Relaxed structures: Pnma PtSi(100) on P21212 As2SO6(001)

5 cells of PtSi(100) on 2 of As2SO6(001), with [021] along [100]; the film is strained by +0.3% and −1.3% in the plane and +0.7% along its normal. The learned potential PET-MAD placed the film on the substrate, for up to three pairs of terminations. DFT then relaxed up to 6 Å on each side of the interface, with the rest of the substrate held and the rest of the film rigid, and the same atoms of each slab alone.

The interface (32 As, 96 O, 50 Pt, 16 S and 50 Si atoms), relaxed in r2SCAN+rVV10:
244
Lattice="-9.2276 0 0 -4.6138 -11.4766 0 0 0 46.08" pbc="T T F"
O -10.996 -6.836 6.802
O -6.382 -6.836 6.802
O -7.535 -4.676 6.795
O -2.921 -4.676 6.795
As -10.497 -9.188 7.589
As -5.883 -9.188 7.589
S -6.936 -5.74 7.552
S -2.322 -5.74 7.552
As -7.961 -2.256 7.588
As -3.347 -2.256 7.588
O -8.83 -8.685 7.853
O -4.216 -8.685 7.853
O -9.632 -2.738 7.85
O -5.018 -2.738 7.85
O -10.283 -10.934 8.41
O -5.669 -10.934 8.41
O -8.142 -0.54 8.44
O -3.528 -0.54 8.44
O -10.431 -5.21 8.463
O -5.817 -5.21 8.463
O -7.984 -6.241 8.558
O -3.37 -6.241 8.558
O -11.141 -8.491 9.099
O -6.527 -8.491 9.099
O -7.313 -2.995 9.076
O -2.699 -2.995 9.076
As -10.26 -3.545 9.34
As -5.647 -3.545 9.34
S -9.226 -11.467 9.369
S -4.612 -11.467 9.369
As -8.187 -7.932 9.365
As -3.574 -7.932 9.365
O -13.269 -10.396 10.16
O -8.656 -10.396 10.16
O -5.211 -1.046 10.154
O -0.597 -1.046 10.154
O -10.954 -6.808 11.468
O -6.341 -6.808 11.468
O -7.501 -4.672 11.464
O -2.887 -4.672 11.464
S -6.921 -5.738 12.245
S -2.307 -5.738 12.245
As -10.458 -9.267 12.311
As -5.844 -9.267 12.311
As -7.997 -2.21 12.311
As -3.384 -2.21 12.311
O -8.793 -8.73 12.59
O -4.18 -8.73 12.59
O -9.662 -2.746 12.59
O -5.048 -2.746 12.59
O -10.303 -10.95 13.211
O -5.689 -10.95 13.211
O -7.996 -6.265 13.183
O -3.383 -6.265 13.183
O -10.459 -5.212 13.183
O -5.845 -5.212 13.183
O -8.152 -0.527 13.211
O -3.538 -0.527 13.211
O -11.1 -8.485 13.803
O -6.486 -8.485 13.803
O -7.355 -2.992 13.803
O -2.741 -2.992 13.803
As -8.151 -7.948 14.082
As -3.537 -7.948 14.082
As -10.304 -3.529 14.082
As -5.69 -3.529 14.082
S -4.614 0 14.149
S 0 0 14.149
O -13.264 -10.409 14.928
O -8.65 -10.409 14.928
O -5.191 -1.068 14.928
O -0.577 -1.068 14.928
O -10.957 -6.806 16.13
O -6.343 -6.806 16.13
O -7.498 -4.671 16.13
O -2.884 -4.671 16.13
S -6.921 -5.738 16.91
S -2.307 -5.738 16.91
As -10.458 -9.267 16.976
As -5.844 -9.267 16.976
As -7.997 -2.21 16.976
As -3.384 -2.21 16.976
O -8.793 -8.73 17.255
O -4.18 -8.73 17.255
O -9.662 -2.746 17.255
O -5.048 -2.746 17.255
O -7.996 -6.265 17.848
O -3.383 -6.265 17.848
O -10.459 -5.212 17.848
O -5.845 -5.212 17.848
O -10.303 -10.95 17.876
O -5.689 -10.95 17.876
O -8.152 -0.527 17.876
O -3.538 -0.527 17.876
O -11.1 -8.485 18.468
O -6.486 -8.485 18.468
O -7.355 -2.992 18.468
O -2.741 -2.992 18.468
As -8.151 -7.948 18.747
As -3.537 -7.948 18.747
As -10.304 -3.529 18.747
As -5.69 -3.529 18.747
S -4.614 0 18.813
S 0 0 18.813
O -13.259 -10.407 19.594
O -8.654 -10.403 19.596
O -5.193 -1.067 19.598
O -0.575 -1.074 19.594
O -7.401 -4.641 20.736
O -6.322 -6.828 20.765
O -11.035 -6.809 20.996
O -2.936 -4.676 21.067
S -6.895 -5.746 21.538
As -7.984 -2.353 21.61
As -10.48 -9.212 21.687
As -3.252 -2.388 21.701
S -2.31 -5.743 21.84
As -5.764 -9.216 21.858
O -8.81 -8.7 21.859
O -9.596 -2.824 21.996
O -4.932 -2.799 22.011
O -4.131 -8.676 22.163
O -8.207 -0.452 22.331
O -8.036 -6.222 22.406
O -5.834 -5.268 22.519
O -3.443 -0.532 22.501
O -10.237 -10.975 22.56
O -10.433 -5.249 22.735
O -3.363 -6.256 22.829
O -5.595 -10.758 23.057
O -7.262 -2.968 23.147
O -10.998 -8.47 23.239
O -6.53 -8.332 23.203
O -2.631 -2.942 23.276
S -9.061 -11.384 23.403
As -8.239 -7.883 23.389
As -5.654 -3.607 23.462
S -9.025 -0.081 23.514
As -3.407 -7.95 23.685
As -10.215 -3.519 23.693
O -8.505 -10.304 24.16
O -12.741 -10.615 24.312
O -9.478 -1.187 24.298
O -4.996 -1.012 24.301
Si -12.57 -10.554 26.128
Si -8.793 -5.839 26.098
Si -2.396 -3.65 26.128
Si -5.115 -1.217 26.099
Si -6.063 -8.198 26.225
Pt -11.018 -5.819 26.934
Pt -4.621 -3.395 26.916
Pt -8.29 -8.005 27.006
Pt -7.293 -1.169 26.999
Pt -5.495 -10.352 27.082
Pt -11.205 -8.816 27.099
Pt -7.451 -4.149 27.143
Pt -8.368 -11.091 27.235
Pt -4.696 -6.462 27.196
Pt -0.992 -1.921 27.192
Si -10.557 -10.874 27.978
Si -4.097 -8.576 28.014
Si -6.89 -6.263 27.999
Si -9.655 -4.043 27.961
Si -3.181 -1.737 27.959
Si -10.109 -7.352 28.78
Si -3.602 -5.027 28.781
Si -9.168 -0.477 28.839
Si -7.33 -9.604 28.854
Si -6.385 -2.765 28.85
Pt -5.089 -9.709 29.909
Pt -7.87 -7.407 29.899
Pt -10.622 -5.135 29.883
Pt -4.151 -2.844 29.875
Pt -6.935 -0.54 29.879
Pt -8.723 -11.397 30.044
Pt -11.5 -9.093 29.993
Pt -5.052 -6.797 30.006
Pt -7.815 -4.522 29.984
Pt -1.347 -2.234 30.015
Si -9.265 -9.222 30.835
Si -2.81 -6.924 30.833
Si -5.578 -4.63 30.837
Si -8.34 -2.352 30.844
Si -1.872 -0.057 30.843
Si -12.515 -10.429 31.735
Si -6.056 -8.133 31.735
Si -8.824 -5.838 31.735
Si -2.365 -3.543 31.735
Si -5.133 -1.247 31.735
Pt -5.51 -10.331 32.689
Pt -8.279 -8.036 32.689
Pt -11.047 -5.74 32.689
Pt -4.588 -3.445 32.689
Pt -7.356 -1.15 32.689
Pt -8.328 -10.925 32.76
Pt -11.097 -8.629 32.76
Pt -4.637 -6.334 32.76
Pt -7.406 -4.039 32.76
Pt -0.946 -1.743 32.76
Si -10.555 -10.823 33.711
Si -4.096 -8.527 33.711
Si -6.864 -6.232 33.711
Si -9.632 -3.937 33.711
Si -3.173 -1.641 33.711
Si -7.355 -9.701 34.601
Si -10.123 -7.406 34.601
Si -3.664 -5.111 34.601
Si -6.432 -2.816 34.601
Si -9.201 -0.52 34.601
Pt -5.126 -9.811 35.469
Pt -7.894 -7.516 35.469
Pt -10.662 -5.221 35.469
Pt -4.203 -2.925 35.469
Pt -6.971 -0.63 35.469
Pt -11.528 -9.213 35.558
Pt -5.069 -6.918 35.558
Pt -7.837 -4.623 35.558
Pt -1.378 -2.327 35.558
Pt -4.146 -0.032 35.558
Si -9.295 -9.316 36.61
Si -2.836 -7.021 36.61
Si -5.604 -4.725 36.61
Si -8.373 -2.43 36.61
Si -1.913 -0.135 36.61
Si -12.505 -10.415 37.456
Si -6.046 -8.12 37.456
Si -8.814 -5.825 37.456
Si -2.355 -3.53 37.456
Si -5.123 -1.234 37.456
Pt -5.462 -10.241 38.297
Pt -8.231 -7.946 38.297
Pt -10.999 -5.65 38.297
Pt -4.54 -3.355 38.297
Pt -7.308 -1.06 38.297
Pt -8.328 -10.948 38.414
Pt -11.097 -8.652 38.414
Pt -4.637 -6.357 38.414
Pt -7.406 -4.062 38.414
Pt -0.946 -1.766 38.414
Si -10.535 -10.81 39.233
Si -4.076 -8.514 39.233
Si -6.844 -6.219 39.233
Si -9.612 -3.924 39.233
Si -3.153 -1.628 39.233

The strained slab of Pnma PtSi(100) alone (50 Pt and 50 Si atoms), relaxed in r2SCAN+rVV10:
100
Lattice="-9.2276 0 0 -4.6138 -11.4766 0 0 0 26.88" pbc="T T F"
Si -12.542 -10.501 6.867
Si -6.082 -8.205 6.866
Si -8.85 -5.91 6.866
Si -2.391 -3.614 6.866
Si -5.159 -1.319 6.866
Pt -5.533 -10.374 7.715
Pt -8.301 -8.079 7.714
Pt -11.069 -5.783 7.714
Pt -4.61 -3.488 7.715
Pt -7.378 -1.193 7.715
Pt -8.407 -11.094 7.904
Pt -11.175 -8.799 7.904
Pt -4.716 -6.503 7.904
Pt -7.484 -4.208 7.904
Pt -1.025 -1.913 7.904
Si -10.594 -10.915 8.691
Si -4.134 -8.619 8.691
Si -6.902 -6.324 8.691
Si -9.671 -4.029 8.691
Si -3.211 -1.733 8.691
Si -7.322 -9.644 9.519
Si -10.09 -7.349 9.519
Si -3.631 -5.053 9.519
Si -6.399 -2.758 9.519
Si -9.167 -0.463 9.519
Pt -5.092 -9.725 10.605
Pt -7.86 -7.43 10.605
Pt -10.628 -5.134 10.605
Pt -4.169 -2.839 10.605
Pt -6.937 -0.544 10.605
Pt -8.735 -11.417 10.721
Pt -11.504 -9.121 10.721
Pt -5.044 -6.826 10.721
Pt -7.813 -4.531 10.721
Pt -1.353 -2.235 10.721
Si -9.266 -9.243 11.552
Si -2.807 -6.948 11.552
Si -5.575 -4.652 11.552
Si -8.343 -2.357 11.552
Si -1.884 -0.062 11.552
Si -12.523 -10.447 12.451
Si -6.064 -8.152 12.451
Si -8.832 -5.857 12.451
Si -2.373 -3.561 12.451
Si -5.141 -1.266 12.451
Pt -5.519 -10.35 13.405
Pt -8.287 -8.055 13.405
Pt -11.055 -5.759 13.405
Pt -4.596 -3.464 13.405
Pt -7.364 -1.169 13.405
Pt -8.337 -10.943 13.476
Pt -11.105 -8.648 13.476
Pt -4.646 -6.353 13.476
Pt -7.414 -4.057 13.476
Pt -0.955 -1.762 13.476
Si -10.563 -10.842 14.427
Si -4.104 -8.546 14.427
Si -6.872 -6.251 14.427
Si -9.641 -3.956 14.427
Si -3.181 -1.66 14.427
Si -7.364 -9.72 15.317
Si -10.132 -7.425 15.317
Si -3.672 -5.13 15.317
Si -6.441 -2.834 15.317
Si -9.209 -0.539 15.317
Pt -5.134 -9.83 16.185
Pt -7.902 -7.535 16.185
Pt -10.671 -5.239 16.185
Pt -4.211 -2.944 16.185
Pt -6.98 -0.649 16.185
Pt -11.537 -9.232 16.274
Pt -5.077 -6.937 16.274
Pt -7.846 -4.641 16.274
Pt -1.386 -2.346 16.274
Pt -4.155 -0.051 16.274
Si -9.303 -9.335 17.325
Si -2.844 -7.039 17.325
Si -5.612 -4.744 17.325
Si -8.381 -2.449 17.325
Si -1.921 -0.153 17.325
Si -12.514 -10.434 18.172
Si -6.054 -8.139 18.172
Si -8.823 -5.844 18.172
Si -2.363 -3.548 18.172
Si -5.132 -1.253 18.172
Pt -5.471 -10.26 19.013
Pt -8.239 -7.964 19.013
Pt -11.007 -5.669 19.013
Pt -4.548 -3.374 19.013
Pt -7.316 -1.078 19.013
Pt -8.337 -10.966 19.13
Pt -11.105 -8.671 19.13
Pt -4.646 -6.376 19.13
Pt -7.414 -4.08 19.13
Pt -0.955 -1.785 19.13
Si -10.543 -10.828 19.949
Si -4.084 -8.533 19.949
Si -6.852 -6.238 19.949
Si -9.62 -3.942 19.949
Si -3.161 -1.647 19.949
